Relaxed structures from a DFT study of a regular Al-O bond near the interface of Al2O3 on Al0.25Ga0.75N(0001)

They can include metastable forms and reference structures, such as a clean host or a free molecule. Learned potentials proposed many of the starting structures, and made any amorphous part.

A reaction's end (Al71FGa56H5N75O79), relaxed in HSE06:
287
Lattice="11.4785 0 0 -0.4415 11.47 0 -0.3357 -0.4538 23.5157" pbc="T T T"
N 3.491 0.879 0.017
N 5.577 3.174 0.042
N 2.53 3.988 0.117
N 10.951 4.79 0.114
N 7.845 5.49 0.071
N 0.804 10.089 0.064
N 0.356 1.678 0.202
N 8.724 2.392 0.154
N 4.715 6.285 0.195
N 6.925 8.589 0.189
N 6.536 0.16 0.32
N 1.737 7.077 0.276
N 10.047 7.839 0.321
N 3.952 9.326 0.252
N 9.117 10.915 0.331
Al 5.172 1.454 0.725
Ga 2.183 2.172 0.722
Ga 10.476 3.002 0.747
Ga 7.348 3.713 0.682
Ga 4.319 4.461 0.758
Ga 1.224 5.249 0.796
Ga 9.574 5.997 0.803
Ga 6.538 6.76 0.775
Al 3.49 7.569 0.836
Ga 0.359 8.349 0.847
Ga 2.568 10.618 0.756
Ga 10.958 11.336 0.806
Al 8.283 0.713 0.879
Ga 8.671 9.086 0.894
Al 5.667 9.832 0.859
N 5.164 1.393 2.671
N 2.147 2.167 2.699
N 10.509 2.968 2.703
N 7.391 3.723 2.685
N 4.309 4.489 2.721
N 6.516 6.797 2.732
N 3.393 7.559 2.726
N 5.655 9.89 2.746
N 2.546 10.668 2.719
N 8.235 0.681 2.758
N 1.234 5.301 2.752
N 9.607 6.012 2.759
N 0.388 8.307 2.79
N 8.72 9.088 2.813
N 10.943 11.37 2.75
Al 6.495 0.183 3.332
Al 3.436 0.93 3.332
Ga 0.359 1.698 3.349
Ga 8.729 2.475 3.347
Ga 5.631 3.193 3.313
Ga 2.543 3.974 3.336
Ga 7.825 5.501 3.347
Ga 4.745 6.281 3.342
Ga 3.861 9.365 3.338
Ga 10.944 4.745 3.37
Al 1.677 7.043 3.364
Ga 10.063 7.804 3.375
Ga 6.946 8.577 3.397
Ga 0.804 10.116 3.391
Ga 9.157 10.888 3.385
N 6.511 0.182 5.235
N 3.395 0.901 5.253
N 0.305 1.726 5.309
N 8.775 2.477 5.309
N 5.634 3.216 5.275
N 2.535 3.978 5.29
N 10.919 4.707 5.332
N 7.802 5.544 5.303
N 4.783 6.314 5.301
N 1.656 7.038 5.264
N 10.026 7.84 5.328
N 3.828 9.391 5.291
N 0.817 10.131 5.339
N 9.163 10.842 5.341
N 6.976 8.564 5.35
Ga 8.275 0.683 5.916
Ga 5.166 1.432 5.894
Ga 2.087 2.198 5.941
Al 10.496 2.961 5.94
Ga 7.405 3.734 5.906
Ga 4.308 4.508 5.883
Ga 1.214 5.256 5.937
Ga 9.596 6.024 5.907
Al 6.518 6.804 5.894
Ga 3.42 7.585 5.901
Ga 0.339 8.331 5.923
Al 8.723 9.088 5.918
Ga 5.619 9.873 5.901
Al 2.543 10.636 5.917
Ga 11.38 -0.076 5.95
N 5.149 1.452 7.849
N 4.254 4.499 7.827
N 9.609 6.011 7.849
N 6.517 6.805 7.782
N 8.735 9.105 7.817
N 2.557 10.619 7.822
N -0.069 -0.041 7.911
N 8.27 0.711 7.88
N 2.046 2.24 7.924
N 10.49 2.912 7.854
N 7.427 3.703 7.86
N 1.24 5.235 7.911
N 3.42 7.631 7.853
N 0.337 8.326 7.873
N 5.566 9.885 7.852
Ga 5.616 3.243 8.429
Ga 7.83 5.526 8.448
Ga 4.739 6.304 8.4
Ga 6.935 8.617 8.407
Ga 6.486 0.197 8.498
Ga 3.385 0.936 8.506
Al 0.319 1.698 8.537
Al 8.74 2.456 8.451
Al 2.554 3.986 8.482
Ga 10.905 4.727 8.5
Ga 1.668 7.059 8.489
Ga 10.044 7.794 8.475
Al 3.841 9.382 8.461
Ga 0.797 10.107 8.517
Ga 9.184 10.895 8.481
N 8.77 2.478 10.336
N 4.74 6.289 10.319
N 6.897 8.69 10.341
N 5.594 3.282 10.366
N 2.626 4.011 10.398
N 7.797 5.543 10.396
N 10.036 7.766 10.42
N 3.831 9.417 10.365
N 9.202 10.885 10.435
N 6.442 0.207 10.469
N 3.354 0.917 10.481
N 0.291 1.687 10.498
N 10.873 4.711 10.471
N 1.676 7.051 10.453
N 0.838 10.066 10.488
Ga 7.398 3.725 10.905
Ga 1.218 5.244 10.936
Ga 6.476 6.858 10.929
Ga 8.699 9.098 10.914
Ga 8.27 0.695 11.043
Ga 5.112 1.534 11.03
Al 10.451 2.95 11.041
Al 4.369 4.573 10.976
Ga 3.468 7.594 10.982
Al 5.572 9.902 10.977
Ga 2.066 2.263 11.066
Ga 0.32 8.268 11.091
Al 2.543 10.622 11.091
Ga -0.07 -0.178 11.167
Ga 9.526 6.012 11.154
H 8.318 0.718 12.582
O 7.351 3.381 12.742
O 4.739 4.766 12.73
O 6.528 7.299 12.705
O 8.905 8.943 12.747
O 5.306 9.855 12.721
O 1.118 5.156 12.765
O 3.795 7.433 12.8
O 4.748 2.068 12.853
O 10.406 3.026 12.861
O 2.6 10.831 12.896
O 1.864 2.524 12.985
O 8.978 6.083 12.982
O 0.146 7.954 12.975
O -0.229 10.702 13.018
Al 8.072 7.585 13.535
Al 5.723 3.418 13.617
Al 8.773 2.853 13.736
Al 0.474 3.712 13.692
Al 5.26 8.238 13.691
Al 10.38 9.157 13.734
Al 3.952 5.972 13.84
Al 4.185 10.726 13.809
Al 3.333 2.302 13.969
Al 0.795 6.537 13.953
Al 1.645 -0.129 14.144
O 8.709 1.269 14.594
O -0.374 5.342 14.634
O 2.409 6.082 14.732
O 6.909 8.546 14.74
O 5.567 0.352 14.802
O 4.181 3.641 14.849
Al 9.31 5.695 14.793
O 5.083 6.768 14.913
O 9.457 7.599 14.916
O 4.135 9.283 14.855
H 2.114 9.39 14.873
O 3.12 0.848 14.952
O 0.428 0.76 15.081
O 6.691 2.893 15.079
O 9.021 3.941 15.053
O 9.524 10.146 15.052
Al 10.156 0.414 15.261
O 1.435 9.943 15.297
Al 7.064 1.065 15.408
O 0.811 3.323 15.399
F 0.54 7.715 15.369
O 7.495 5.823 15.515
Al 8.025 9.491 15.785
Al 6.496 7.216 16.003
Al 7.511 4.115 16.191
Al 4.529 0.746 16.333
Al -0.137 4.683 16.361
O 7.342 10.989 16.362
Al 2.345 6.24 16.501
Al 0.541 1.898 16.56
Al 4.408 3.851 16.612
Al 4.034 8.997 16.583
O 10.301 1.229 16.786
O 9.75 5.703 16.788
O 2.585 7.982 16.838
Al 1.021 8.931 16.764
Al 9.632 7.477 16.903
O 6.189 1.291 17.006
O 7.979 8.162 16.964
O 3.866 2.254 17.131
O 0.816 5.873 17.139
O 5.333 7.936 17.231
O 5.977 4.397 17.26
O 10.79 8.808 17.266
O 3.976 10.647 17.284
O 3.347 5.069 17.352
O -0.237 3.34 17.561
O 8.52 3.693 17.664
Al 7.205 0.242 17.896
O 1.535 1.295 17.97
Al 9.62 2.354 17.96
O 1.567 9.738 18.349
Al 9.094 5.236 18.558
O 8.497 1.077 18.651
Al 3.269 2.215 18.797
O 9.751 7.099 18.832
Al 5.08 7.575 18.957
Al 10.309 9.209 18.965
Al 1.548 -0.127 19.066
Al 5.904 4.54 19.083
O 5.93 10.681 19.064
O 2.104 3.556 19.226
O 8.706 9.999 19.219
Al 4.112 10.564 19.21
O -0.613 10.915 19.181
Al 0.276 3.343 19.34
Al 2.945 5.187 19.261
O 4.671 5.917 19.344
O 3.77 8.736 19.286
O 3.41 0.503 19.45
O 1.733 6.553 19.434
O 10.557 2.038 19.499
O 4.787 3.187 19.535
O 10.646 4.82 19.495
Al 1.969 8.351 19.54
Al 9.859 0.371 19.572
O 7.55 5.111 19.581
Al -0.149 6.544 19.666
Al 7.129 9.588 19.726
O 6.511 8 19.813
O 0.125 8.404 19.949
O 1.599 -0.364 21.005
O 6.712 1.987 21.227
O 0.545 3.514 21.223
O 3.066 4.997 21.182
O 4.003 10.533 21.194
O 9.289 0.511 21.295
O 3.409 2.177 21.428
Al 5.222 2.84 21.416
O 5.808 4.663 21.417
O 10.816 6.271 21.441
O 2.056 8.592 21.355
Al 3.186 0.358 21.546
O 8.935 3.752 21.482
Al 7.6 5.035 21.518
O 7.242 9.664 21.497
O 8.025 6.833 21.611
O 4.831 7.553 21.605
O 10.033 9.189 21.625
Al 0.481 9.512 21.625
Al 2.241 3.528 21.746
Al 10.592 4.455 21.708
Al 8.329 2.024 21.772
Al 4.479 5.801 21.836
Al 6.631 7.982 21.758
Al 3.682 8.922 21.899
Al 9.64 7.448 22.006
Al 8.752 10.381 22.028
H 0.014 1.203 22.698
H 6.226 -0.312 22.811
H 1.369 6.647 22.773

A reaction's end (Al71FGa56H5N75O79), relaxed in HSE06:
287
Lattice="11.4785 0 0 -0.4415 11.47 0 -0.3357 -0.4538 23.5157" pbc="T T T"
N 3.482 0.882 0.013
N 5.567 3.175 0.045
N 2.522 3.994 0.116
N 10.943 4.787 0.108
N 7.835 5.491 0.073
N 0.786 10.088 0.062
N 0.35 1.679 0.198
N 8.716 2.395 0.159
N 4.702 6.29 0.198
N 6.911 8.591 0.187
N 6.528 0.163 0.318
N 1.729 7.082 0.276
N 10.031 7.841 0.325
N 3.939 9.332 0.254
N 9.102 10.918 0.325
Al 5.166 1.455 0.724
Ga 2.176 2.177 0.719
Ga 10.471 3.004 0.746
Ga 7.343 3.716 0.687
Ga 4.312 4.466 0.758
Ga 1.213 5.254 0.792
Ga 9.568 5.995 0.802
Ga 6.53 6.762 0.774
Al 3.481 7.574 0.841
Ga 0.346 8.349 0.847
Ga 2.555 10.623 0.755
Ga 10.944 11.339 0.799
Al 8.277 0.717 0.88
Ga 8.659 9.09 0.896
Al 5.659 9.837 0.858
N 5.173 1.398 2.668
N 2.154 2.175 2.694
N 10.517 2.975 2.699
N 7.401 3.731 2.683
N 4.318 4.498 2.716
N 1.239 5.311 2.745
N 6.526 6.804 2.728
N 3.401 7.567 2.727
N 5.663 9.895 2.743
N 2.552 10.674 2.715
N 10.948 11.374 2.742
N 8.246 0.686 2.756
N 9.616 6.019 2.757
N 0.394 8.314 2.786
N 8.728 9.095 2.811
Al 6.509 0.188 3.327
Al 3.446 0.938 3.326
Ga 0.364 1.702 3.339
Ga 8.739 2.479 3.344
Ga 5.641 3.202 3.304
Ga 2.551 3.987 3.325
Ga 7.837 5.509 3.346
Ga 4.758 6.29 3.339
Ga 3.872 9.373 3.336
Ga 10.953 4.752 3.369
Al 1.684 7.052 3.361
Ga 10.073 7.811 3.375
Ga 6.959 8.583 3.396
Ga 0.81 10.122 3.388
Ga 9.167 10.893 3.386
N 6.545 0.189 5.225
N 3.42 0.913 5.244
N 0.32 1.732 5.294
N 8.798 2.483 5.303
N 5.661 3.231 5.26
N 2.557 3.999 5.274
N 10.942 4.718 5.329
N 7.831 5.557 5.3
N 4.814 6.328 5.295
N 1.678 7.052 5.259
N 10.055 7.851 5.326
N 7.012 8.572 5.347
N 3.86 9.399 5.287
N 0.842 10.141 5.334
N 9.19 10.849 5.339
Ga 8.307 0.689 5.92
Ga 5.204 1.444 5.869
Ga 2.102 2.219 5.905
Al 10.519 2.97 5.932
Ga 7.435 3.747 5.896
Ga 4.335 4.522 5.866
Ga 1.236 5.273 5.933
Ga 9.625 6.04 5.91
Al 6.552 6.818 5.896
Ga 3.445 7.591 5.892
Ga 0.367 8.342 5.928
Al 8.758 9.097 5.927
Ga 5.658 9.88 5.893
Al 2.571 10.643 5.906
Ga -0.072 -0.068 5.95
N 5.21 1.47 7.816
N 10.521 2.923 7.842
N 7.471 3.72 7.846
N 4.295 4.518 7.807
N 6.569 6.822 7.784
N 3.462 7.635 7.84
N 8.795 9.116 7.825
N 5.633 9.891 7.838
N 2.607 10.628 7.811
N -0.024 -0.032 7.909
N 8.319 0.715 7.884
N 2.063 2.274 7.87
N 1.273 5.261 7.907
N 9.654 6.035 7.851
N 0.383 8.342 7.88
Ga 3.42 0.989 8.401
Al 8.774 2.467 8.444
Ga 5.661 3.266 8.398
Al 2.591 4.007 8.448
Ga 7.881 5.537 8.448
Ga 4.79 6.32 8.391
Ga 7.005 8.632 8.429
Al 3.911 9.381 8.422
Ga 6.533 0.202 8.491
Al 0.353 1.711 8.524
Ga 10.937 4.736 8.489
Ga 1.713 7.081 8.503
Ga 10.099 7.81 8.507
Ga 0.842 10.119 8.521
Ga 9.237 10.9 8.51
N 3.392 1.017 10.328
N 8.799 2.489 10.326
N 5.643 3.318 10.334
N 4.814 6.305 10.308
N 3.935 9.409 10.31
N 2.672 4.035 10.357
N 7.87 5.545 10.394
N 7.001 8.707 10.363
N 6.49 0.22 10.47
N 0.327 1.703 10.476
N 10.913 4.71 10.457
N 1.74 7.066 10.48
N 10.127 7.778 10.457
N 0.94 10.088 10.505
N 9.282 10.898 10.468
Ga 5.155 1.574 10.932
Ga 7.436 3.739 10.908
Al 4.406 4.593 10.947
Ga 1.259 5.242 10.886
Ga 6.56 6.869 10.924
Al 2.691 10.697 10.869
Ga 8.328 0.707 11.043
Ga 2.093 2.299 11.023
Al 10.479 2.948 11.029
Ga 3.549 7.611 10.979
Ga 8.805 9.116 11.008
Al 5.653 9.899 11.002
Ga 0.023 -0.158 11.223
Ga 9.592 6.018 11.166
Ga 0.401 8.293 11.174
O 3.32 11.195 12.478
H 3.964 0.679 12.566
H 8.388 0.764 12.583
O 7.298 3.346 12.735
O 4.733 4.772 12.704
O 1.127 5.039 12.709
O 6.714 7.227 12.701
O 5.483 9.733 12.741
O 4.607 2.119 12.809
O 3.938 7.454 12.786
O 9.134 8.936 12.826
O 1.812 2.518 12.935
O 10.37 2.989 12.853
O 9.092 6.067 13.013
O -0.086 10.715 13.026
O 0.268 7.898 13.074
Al 5.643 3.413 13.6
Al 8.254 7.597 13.552
Al 8.724 2.819 13.722
Al 0.446 3.622 13.674
Al 5.476 8.138 13.689
Al 3.985 5.988 13.806
Al 0.82 6.386 13.807
Al 4.268 10.473 13.863
Al 3.184 2.323 14.029
Al 10.581 9.19 14.011
F 2.513 10.039 14.272
Al 1.055 11.125 14.463
O 8.584 1.266 14.63
O -0.358 5.296 14.604
O 2.405 6.179 14.648
O 7.065 8.423 14.736
O 5.401 0.368 14.778
O 4.083 3.666 14.839
Al 9.337 5.649 14.831
O 5.169 6.629 14.899
O 2.901 0.905 15.049
O 8.985 3.9 15.047
O 9.63 7.552 15.016
O 4.629 9.157 14.972
O 0.296 0.798 15.111
O 6.588 2.905 15.075
O 9.373 10.195 15.091
Al 10.035 0.435 15.318
O 0.437 9.627 15.301
Al 6.923 1.055 15.399
O 0.85 3.333 15.4
O 7.557 5.806 15.583
Al 7.953 9.501 15.844
Al 6.512 7.171 16.028
Al 7.462 4.098 16.182
Al 4.388 0.765 16.317
Al -0.094 4.736 16.355
Al 2.363 6.368 16.412
O 7.185 10.971 16.382
Al 0.488 1.921 16.568
Al 4.324 3.893 16.596
Al 4.055 8.994 16.574
O 2.502 8.122 16.689
O 10.221 1.287 16.819
O 9.769 5.653 16.84
O 0.738 6.179 16.839
Al 9.608 7.435 16.934
Al 0.913 9.02 16.851
O 6.067 1.302 16.998
O 7.958 8.147 17.006
O 3.781 2.301 17.148
O 5.288 7.851 17.25
O 5.904 4.41 17.251
O 3.243 5.138 17.317
O 3.872 10.648 17.261
O 10.742 8.713 17.411
O -0.217 3.402 17.561
O 8.446 3.699 17.68
Al 7.093 0.27 17.899
O 1.437 1.298 18.002
Al 9.534 2.374 17.983
O 1.521 9.767 18.402
Al 9.059 5.223 18.583
O 8.407 1.08 18.657
Al 3.28 2.24 18.841
O 9.667 7.04 18.912
Al 5.041 7.551 18.972
Al 1.474 -0.1 19.109
Al 5.871 4.526 19.071
Al 10.224 9.194 19.05
O 5.836 10.681 19.057
O 2.09 3.572 19.229
O 3.705 8.704 19.25
O 8.63 10.012 19.236
Al 4.02 10.549 19.184
O -0.68 10.905 19.227
Al 0.255 3.315 19.339
Al 2.89 5.213 19.254
O 4.621 5.892 19.349
O 1.641 6.547 19.364
O 3.358 0.517 19.456
O 10.488 2.05 19.488
O 10.628 4.799 19.528
Al 9.784 0.373 19.563
O 4.785 3.167 19.552
O 7.502 5.095 19.599
Al 1.909 8.343 19.558
Al -0.224 6.543 19.717
Al 7.047 9.611 19.734
O 6.463 8.009 19.824
O 0.079 8.396 19.998
O 1.56 -0.359 21.026
O 6.689 1.976 21.243
O 0.522 3.474 21.224
O 3.006 5.03 21.183
O 3.946 10.515 21.172
O 9.251 0.516 21.294
O 3.386 2.186 21.426
Al 5.21 2.838 21.441
O 5.768 4.66 21.441
O 2.026 8.573 21.362
Al 3.159 0.361 21.546
O 8.905 3.75 21.486
Al 7.565 5.032 21.527
O 10.786 6.26 21.475
O 7.18 9.681 21.504
O 7.987 6.833 21.615
O 4.794 7.551 21.599
O 9.975 9.184 21.615
Al 0.448 9.508 21.636
Al 2.216 3.536 21.748
Al 10.57 4.436 21.699
Al 8.307 2.026 21.781
Al 4.443 5.801 21.84
Al 6.598 7.986 21.759
Al 3.649 8.918 21.905
Al 9.6 7.442 22.015
Al 8.704 10.384 22.022
H 0.009 1.207 22.694
H 6.226 -0.308 22.81
H 1.365 6.654 22.773

A reaction's end (Al71FGa56H5N75O79), relaxed in r2SCAN:
287
Lattice="11.4785 0 0 -0.4415 11.47 0 -0.3357 -0.4538 23.5157" pbc="T T T"
N 3.485 0.885 0.018
N 5.572 3.177 0.04
N 2.524 3.998 0.125
N 10.943 4.795 0.116
N 7.838 5.495 0.067
N 0.795 10.091 0.063
N 0.35 1.683 0.197
N 8.716 2.399 0.151
N 4.707 6.29 0.202
N 6.915 8.595 0.188
N 6.529 0.164 0.317
N 1.73 7.08 0.278
N 10.034 7.845 0.329
N 3.943 9.329 0.258
N 9.108 10.923 0.331
Al 5.168 1.458 0.728
Ga 2.175 2.178 0.725
Ga 10.468 3.006 0.749
Ga 7.342 3.719 0.687
Ga 4.317 4.463 0.767
Ga 1.214 5.253 0.805
Ga 9.564 6 0.81
Ga 6.534 6.763 0.78
Al 3.481 7.572 0.845
Ga 2.559 10.623 0.761
Ga 10.95 11.339 0.807
Al 8.276 0.72 0.881
Ga 0.349 8.352 0.852
Ga 8.661 9.093 0.901
Al 5.659 9.837 0.863
N 5.162 1.39 2.673
N 2.145 2.165 2.701
N 10.507 2.967 2.703
N 7.389 3.723 2.686
N 4.307 4.486 2.727
N 6.514 6.796 2.735
N 3.389 7.556 2.732
N 5.652 9.891 2.748
N 2.543 10.666 2.723
N 8.23 0.681 2.76
N 1.231 5.301 2.758
N 9.604 6.011 2.764
N 0.386 8.304 2.793
N 8.716 9.089 2.817
N 10.941 11.369 2.75
Al 6.493 0.182 3.341
Al 3.434 0.929 3.337
Ga 5.63 3.189 3.32
Ga 2.539 3.972 3.342
Ga 3.86 9.361 3.347
Ga 0.357 1.696 3.354
Ga 8.727 2.473 3.353
Ga 10.942 4.743 3.378
Ga 7.823 5.498 3.354
Ga 4.744 6.28 3.35
Al 1.674 7.041 3.374
Ga 10.06 7.804 3.38
Ga 6.943 8.576 3.403
Ga 0.8 10.113 3.397
Ga 9.155 10.891 3.39
N 6.513 0.175 5.242
N 3.397 0.89 5.256
N 0.307 1.718 5.314
N 8.778 2.472 5.312
N 5.639 3.205 5.279
N 2.536 3.969 5.296
N 10.922 4.7 5.338
N 7.804 5.537 5.307
N 4.788 6.307 5.308
N 1.657 7.03 5.272
N 10.026 7.833 5.331
N 3.83 9.382 5.299
N 0.818 10.122 5.344
N 9.165 10.836 5.343
N 6.98 8.556 5.352
Ga 8.278 0.677 5.923
Ga 5.166 1.422 5.905
Ga 2.092 2.185 5.948
Al 10.499 2.953 5.947
Ga 7.41 3.727 5.917
Ga 4.313 4.497 5.885
Ga 1.217 5.249 5.949
Ga 9.598 6.018 5.914
Al 6.525 6.799 5.903
Ga 3.422 7.574 5.911
Ga 0.339 8.321 5.933
Al 8.725 9.083 5.923
Ga 5.625 9.863 5.91
Al 2.543 10.627 5.927
Ga 11.381 -0.086 5.959
N 4.267 4.481 7.825
N 6.534 6.798 7.789
N 8.742 9.096 7.817
N 2.56 10.598 7.831
N -0.064 -0.054 7.919
N 8.28 0.702 7.882
N 5.15 1.433 7.859
N 2.056 2.218 7.931
N 10.496 2.9 7.859
N 7.436 3.69 7.871
N 1.25 5.221 7.926
N 9.612 6.002 7.854
N 3.431 7.613 7.864
N 0.338 8.309 7.883
N 5.578 9.869 7.857
Ga 5.626 3.224 8.437
Ga 4.76 6.284 8.399
Ga 6.954 8.609 8.433
Ga 6.5 0.184 8.498
Ga 3.387 0.909 8.525
Al 0.325 1.685 8.545
Al 8.748 2.442 8.466
Al 2.571 3.963 8.479
Ga 10.904 4.716 8.504
Ga 7.838 5.515 8.469
Ga 1.675 7.051 8.502
Ga 10.04 7.786 8.49
Al 3.853 9.367 8.465
Ga 0.796 10.088 8.533
Ga 9.187 10.879 8.496
N 4.778 6.251 10.311
N 8.783 2.459 10.353
N 5.607 3.25 10.374
N 2.655 3.977 10.389
N 7.813 5.524 10.419
N 10.026 7.754 10.428
N 6.923 8.686 10.365
N 3.854 9.397 10.363
N 9.209 10.879 10.441
N 6.461 0.195 10.459
N 3.355 0.866 10.518
N 0.3 1.682 10.497
N 10.878 4.699 10.473
N 1.69 7.041 10.48
N 0.833 10.037 10.501
Ga 7.409 3.704 10.918
Ga 1.237 5.209 10.883
Ga 5.126 1.497 11.027
Al 4.392 4.546 10.983
Ga 6.503 6.851 10.961
Ga 3.512 7.569 10.954
Ga 8.725 9.104 10.991
Al 5.593 9.899 10.984
Ga 8.279 0.677 11.07
Ga 2.077 2.235 11.073
Al 10.463 2.938 11.053
Ga 0.292 8.246 11.12
Al 2.542 10.559 11.104
Ga -0.07 -0.18 11.181
Ga 9.54 6.008 11.181
H 8.308 0.668 12.604
O 4.776 4.718 12.742
O 1.18 5.076 12.709
O 6.64 7.337 12.722
O 4.024 7.39 12.717
O 5.35 9.911 12.726
O 7.356 3.349 12.753
O 9.014 9.003 12.819
O 4.745 1.989 12.855
O 10.426 3.025 12.876
O 2.576 10.56 12.943
O 1.877 2.481 12.992
O 9.013 6.105 13.014
O 0.017 7.85 12.979
O -0.249 10.757 12.999
H 2.248 9.096 13.496
Al 5.718 3.36 13.627
Al 8.174 7.647 13.562
Al 0.525 3.668 13.686
Al 5.365 8.275 13.691
Al 8.79 2.877 13.757
Al 4.039 5.985 13.808
Al 0.914 6.487 13.781
Al 4.208 10.744 13.849
F 2.159 8.233 13.941
Al 10.514 9.216 13.926
Al 3.322 2.196 13.978
Al 1.522 -0.256 14.24
O 8.698 1.306 14.628
O -0.307 5.417 14.599
O 2.468 5.994 14.684
O 5.559 0.427 14.835
O 4.183 3.523 14.85
Al 9.377 5.726 14.792
O 6.976 8.56 14.761
O 3.097 0.672 14.921
O 5.128 6.763 14.926
O 4.326 9.321 14.883
O 9.588 7.627 14.99
O 0.407 0.877 15.061
O 6.718 2.929 15.097
O 9.066 3.977 15.062
O 9.452 10.221 15.114
O 0.675 9.75 15.192
Al 10.153 0.47 15.282
O 0.866 3.391 15.416
Al 7.062 1.112 15.456
O 7.551 5.866 15.543
Al 7.992 9.561 15.85
Al 6.52 7.238 16.021
Al 7.522 4.161 16.186
Al -0.088 4.776 16.34
Al 4.531 0.762 16.366
Al 2.393 6.334 16.422
O 7.272 11.036 16.426
Al 0.538 1.969 16.568
Al 4.366 3.863 16.593
Al 4.042 9.03 16.56
O 2.523 8.105 16.709
O 10.301 1.293 16.811
O 9.776 5.718 16.826
Al 0.987 9.116 16.79
O 0.776 6.165 16.901
Al 9.638 7.494 16.913
O 7.983 8.193 16.996
O 6.154 1.362 17.056
O 3.805 2.263 17.119
O 5.942 4.428 17.234
O 5.314 7.943 17.233
O 3.287 5.104 17.322
O 10.804 8.78 17.32
O 3.95 10.669 17.295
O -0.205 3.433 17.562
O 8.499 3.727 17.673
Al 7.161 0.31 17.954
O 1.508 1.329 17.989
Al 9.607 2.405 17.974
O 1.574 9.806 18.374
Al 9.083 5.27 18.567
O 8.478 1.132 18.679
Al 3.256 2.235 18.804
O 9.715 7.127 18.886
Al 5.068 7.583 18.954
Al 10.267 9.21 18.991
Al 1.518 -0.08 19.101
Al 5.89 4.55 19.056
O 5.893 10.714 19.094
O 2.1 3.591 19.218
O 8.673 10.035 19.212
Al 4.077 10.574 19.219
O -0.635 10.926 19.187
Al 0.276 3.376 19.347
Al 2.927 5.219 19.253
O 4.651 5.923 19.325
O 3.742 8.733 19.265
O 1.689 6.564 19.379
O 3.393 0.53 19.468
O 10.562 2.07 19.493
O 4.781 3.192 19.521
O 10.64 4.852 19.509
Al 1.946 8.367 19.536
Al 9.846 0.4 19.57
O 7.526 5.132 19.579
Al -0.181 6.582 19.704
Al 7.101 9.611 19.726
O 6.497 8.015 19.811
O 0.119 8.434 19.962
O 1.577 -0.341 21.023
O 6.703 1.987 21.217
O 0.54 3.531 21.227
O 3.038 5.034 21.18
O 3.978 10.533 21.194
O 9.29 0.53 21.297
O 3.398 2.203 21.432
Al 5.216 2.848 21.415
O 5.787 4.671 21.422
O 2.046 8.591 21.354
O 8.924 3.766 21.473
Al 7.582 5.047 21.515
O 10.815 6.293 21.469
O 7.223 9.682 21.499
Al 3.175 0.378 21.554
O 8.01 6.843 21.61
O 4.817 7.56 21.599
O 10.009 9.198 21.617
Al 0.468 9.52 21.63
Al 10.583 4.468 21.715
Al 8.322 2.036 21.769
Al 2.232 3.553 21.759
Al 4.464 5.811 21.848
Al 6.618 7.995 21.758
Al 3.667 8.925 21.91
Al 9.62 7.46 22.018
Al 8.737 10.397 22.029
H 0.009 1.206 22.691
H 6.222 -0.307 22.807
H 1.358 6.647 22.773
